Relaxed structures: F-43m YNiBi(110) on I-42d CuGaSe2(110)

3 cells of YNiBi(110) on 2 of CuGaSe2(110), with [1-1-2] along [1-10]; the film is strained by +0.5% and −0.8% in the plane and +0.2% along its normal. The learned potential PET-MAD placed the film on the substrate, for up to three pairs of terminations. DFT then relaxed up to 6 Å on each side of the interface, with the rest of the substrate held and the rest of the film rigid, and the same atoms of each slab alone.

The interface (30 Bi, 24 Cu, 24 Ga, 30 Ni, 48 Se and 30 Y atoms), relaxed in r2SCAN+rVV10:
186
Lattice="4.6083 6.4309 0 -8.9742 6.4309 0 0 0 60.48" pbc="T T F"
Se -3.401 2.473 7.704
Se -5.584 8.904 7.704
Se -7.938 5.701 8.045
Se -1.146 5.7 8.045
Cu -1.494 3.41 8.649
Ga -5.898 6.819 8.624
Ga 0.893 6.819 8.624
Cu -3.676 9.841 8.649
Cu -6.474 9.459 9.845
Cu 0.317 9.459 9.845
Ga -2.25 6.434 10.043
Ga 4.541 6.435 10.043
Se 0.098 2.423 10.058
Se -4.485 5.522 10.054
Se 2.306 5.522 10.054
Se -2.085 8.853 10.058
Ga -1.067 3.226 12.013
Se -7.863 5.647 12.033
Se -1.071 5.647 12.033
Cu -5.586 6.423 11.999
Cu 1.205 6.423 11.999
Se -5.537 8.832 11.989
Se 1.254 8.832 11.989
Ga -3.25 9.657 12.013
Cu 0 0 13.992
Se 0.021 2.399 14.007
Ga -4.487 3.215 13.992
Ga 2.304 3.215 13.992
Se -4.448 5.639 13.977
Se 2.343 5.639 13.977
Cu -2.183 6.431 13.992
Se -2.161 8.83 14.007
Se -3.356 2.424 15.985
Cu -1.091 3.215 15.97
Se -1.07 5.615 15.955
Ga -5.579 6.431 15.97
Ga 1.213 6.431 15.97
Se -5.539 8.855 15.985
Cu -3.274 9.646 15.97
Se -3.253 12.045 15.955
Ga 0 0 17.948
Se 0.039 2.424 17.933
Cu -4.487 3.215 17.948
Cu 2.304 3.215 17.948
Ga -2.183 6.431 17.948
Se -2.144 8.855 17.933
Se -4.466 5.615 17.963
Se 2.326 5.615 17.963
Ga -1.091 3.215 19.926
Se -7.843 5.639 19.941
Se -1.052 5.639 19.941
Cu -5.579 6.431 19.926
Cu 1.213 6.431 19.926
Se -5.557 8.83 19.911
Se 1.234 8.83 19.911
Ga -3.274 9.646 19.926
Cu 0 0 21.904
Se 0.021 2.399 21.919
Ga -4.487 3.215 21.904
Ga 2.304 3.215 21.904
Se -4.448 5.639 21.888
Se 2.343 5.639 21.888
Cu -2.183 6.431 21.904
Se -2.161 8.83 21.919
Se -3.356 2.424 23.897
Cu -1.091 3.215 23.882
Se -1.07 5.615 23.866
Ga -5.579 6.431 23.882
Ga 1.213 6.431 23.882
Se -5.539 8.855 23.897
Cu -3.274 9.646 23.882
Se -3.253 12.045 23.866
Ga -0.012 0.051 25.832
Cu 2.226 3.226 25.799
Se -4.43 5.618 25.832
Se -2.129 8.861 25.796
Se -0.026 2.463 25.883
Cu -4.475 3.211 25.887
Se 2.343 5.62 25.906
Ga -2.12 6.445 25.892
Cu -5.619 6.676 27.662
Ga -3.38 9.625 27.708
Se -7.815 5.665 27.789
Se -0.86 5.657 27.845
Ga -1.253 3.25 27.86
Se 1.133 8.751 27.871
Se -5.697 9.047 27.93
Cu 1.465 6.364 28.076
Se -4.094 5.614 29.257
Cu 4.37 6.527 29.474
Se -2.367 9.006 29.749
Cu -1.952 6.633 29.769
Se -0.202 2.411 29.868
Ga -4.445 3.231 30.021
Ga -5.535 7.53 30.046
Se 2.421 5.482 30.153
Y -4.907 10.136 31.685
Y 2.431 7.955 31.789
Y -3.719 5.764 32.065
Bi -0.677 6.848 32.157
Bi -6.707 4.9 32.266
Ni 1.524 5.277 32.321
Ni -5.982 7.547 32.262
Ni 0.174 9.476 32.289
Bi 1.015 2.773 32.462
Ni -0.754 2.092 34.342
Bi -3.008 3.651 34.405
Bi 3.044 5.836 34.37
Ni -2.265 6.396 34.407
Bi -4.488 8.037 34.385
Y -1.44 9.037 34.445
Ni -3.694 10.671 34.381
Y -0.051 4.831 34.531
Y -7.524 6.881 34.537
Bi 0.74 2.644 36.725
Ni 1.539 5.334 36.733
Y -3.748 5.847 36.682
Bi -0.73 6.945 36.747
Ni -5.98 7.467 36.735
Y 2.331 7.984 36.69
Ni 0.083 9.603 36.724
Y -5.196 10.145 36.696
Bi -2.169 11.19 36.734
Ni -0.779 2.104 38.989
Bi -3.023 3.71 38.988
Y 0.012 4.778 38.989
Bi 3.041 5.853 38.988
Ni -2.235 6.392 38.989
Y -7.506 6.921 38.989
Bi -4.478 7.997 38.988
Y -1.443 9.065 38.989
Ni -3.69 10.679 38.989
Bi 0.736 2.638 41.265
Ni 1.525 5.32 41.267
Y -3.747 5.849 41.267
Bi -0.719 6.925 41.265
Ni -5.994 7.463 41.267
Y 2.317 7.993 41.267
Ni 0.069 9.607 41.267
Y -5.202 10.137 41.267
Bi -2.174 11.212 41.265
Ni -0.779 2.104 43.544
Bi -3.023 3.71 43.542
Y 0.012 4.778 43.544
Bi 3.041 5.853 43.542
Ni -2.235 6.392 43.544
Y -7.506 6.921 43.544
Bi -4.478 7.997 43.542
Y -1.443 9.065 43.544
Ni -3.69 10.679 43.544
Bi 0.736 2.638 45.819
Ni 1.525 5.32 45.821
Y -3.747 5.849 45.821
Bi -0.719 6.925 45.819
Ni -5.994 7.463 45.821
Y 2.317 7.993 45.821
Ni 0.069 9.607 45.821
Y -5.202 10.137 45.821
Bi -2.174 11.212 45.819
Ni -0.779 2.104 48.098
Bi -3.023 3.71 48.096
Y 0.012 4.778 48.098
Bi 3.041 5.853 48.096
Ni -2.235 6.392 48.098
Y -7.506 6.921 48.098
Bi -4.478 7.997 48.096
Y -1.443 9.065 48.098
Ni -3.69 10.679 48.098
Bi 0.749 2.644 50.375
Ni 1.524 5.316 50.406
Y -3.748 5.845 50.397
Bi -0.706 6.931 50.375
Ni -5.994 7.46 50.406
Y 2.315 7.989 50.397
Ni 0.069 9.603 50.406
Y -5.204 10.133 50.397
Bi -2.162 11.219 50.375
Ni -0.849 2.075 52.46
Ni -2.305 6.363 52.46
Ni -3.76 10.65 52.46
Y 0.006 4.775 52.622
Y -7.513 6.919 52.622
Y -1.45 9.062 52.622
Bi -2.99 3.725 52.785
Bi 3.073 5.869 52.785
Bi -4.446 8.013 52.785

The strained slab of F-43m YNiBi(110) alone (30 Bi, 30 Ni and 30 Y atoms), relaxed in r2SCAN+rVV10:
90
Lattice="4.6083 6.4309 0 -8.9742 6.4309 0 0 0 34.56" pbc="T T F"
Bi 0.712 2.657 6.885
Bi -0.743 6.944 6.885
Bi -2.199 11.232 6.885
Y -3.784 5.86 7.11
Y 2.279 8.004 7.11
Y -5.24 10.147 7.11
Ni 1.485 5.327 7.255
Ni -6.034 7.471 7.255
Ni 0.03 9.614 7.255
Ni -0.828 2.105 9.307
Bi -3.001 3.739 9.328
Y 0.02 4.798 9.288
Bi 3.063 5.883 9.328
Ni -2.284 6.392 9.307
Y -7.499 6.942 9.288
Bi -4.456 8.026 9.328
Y -1.435 9.085 9.288
Ni -3.739 10.68 9.307
Bi 0.727 2.655 11.581
Ni 1.528 5.342 11.6
Y -3.757 5.868 11.595
Bi -0.728 6.943 11.581
Ni -5.991 7.486 11.6
Y 2.307 8.011 11.595
Ni 0.073 9.629 11.6
Y -5.212 10.155 11.595
Bi -2.183 11.23 11.581
Ni -0.779 2.126 13.862
Bi -3.022 3.732 13.86
Y 0.013 4.8 13.862
Bi 3.041 5.875 13.86
Ni -2.234 6.413 13.862
Y -7.506 6.943 13.862
Bi -4.478 8.019 13.86
Y -1.442 9.087 13.862
Ni -3.689 10.701 13.862
Bi 0.737 2.66 16.138
Ni 1.525 5.342 16.139
Y -3.746 5.871 16.14
Bi -0.718 6.947 16.138
Ni -5.994 7.485 16.139
Y 2.317 8.015 16.14
Ni 0.07 9.629 16.139
Y -5.202 10.159 16.14
Bi -2.174 11.234 16.138
Ni -0.779 2.126 18.417
Bi -3.022 3.732 18.415
Y 0.013 4.8 18.417
Bi 3.041 5.875 18.415
Ni -2.234 6.413 18.417
Y -7.506 6.943 18.417
Bi -4.478 8.019 18.415
Y -1.442 9.087 18.417
Ni -3.689 10.701 18.417
Bi 0.737 2.66 20.692
Ni 1.525 5.342 20.694
Y -3.746 5.871 20.694
Bi -0.718 6.947 20.692
Ni -5.994 7.485 20.694
Y 2.317 8.015 20.694
Ni 0.07 9.629 20.694
Y -5.202 10.159 20.694
Bi -2.174 11.234 20.692
Ni -0.779 2.126 22.971
Bi -3.022 3.732 22.969
Y 0.013 4.8 22.971
Bi 3.041 5.875 22.969
Ni -2.234 6.413 22.971
Y -7.506 6.943 22.971
Bi -4.478 8.019 22.969
Y -1.442 9.087 22.971
Ni -3.689 10.701 22.971
Bi 0.75 2.666 25.248
Bi -0.706 6.953 25.248
Bi -2.161 11.24 25.248
Ni 1.525 5.338 25.279
Y -3.748 5.867 25.27
Ni -5.994 7.481 25.279
Y 2.316 8.011 25.27
Ni 0.07 9.625 25.279
Y -5.203 10.154 25.27
Ni -0.849 2.097 27.333
Ni -2.304 6.385 27.333
Ni -3.759 10.672 27.333
Y 0.006 4.797 27.494
Y -7.513 6.94 27.494
Y -1.449 9.084 27.494
Bi -2.99 3.747 27.658
Bi 3.074 5.891 27.658
Bi -4.445 8.034 27.658
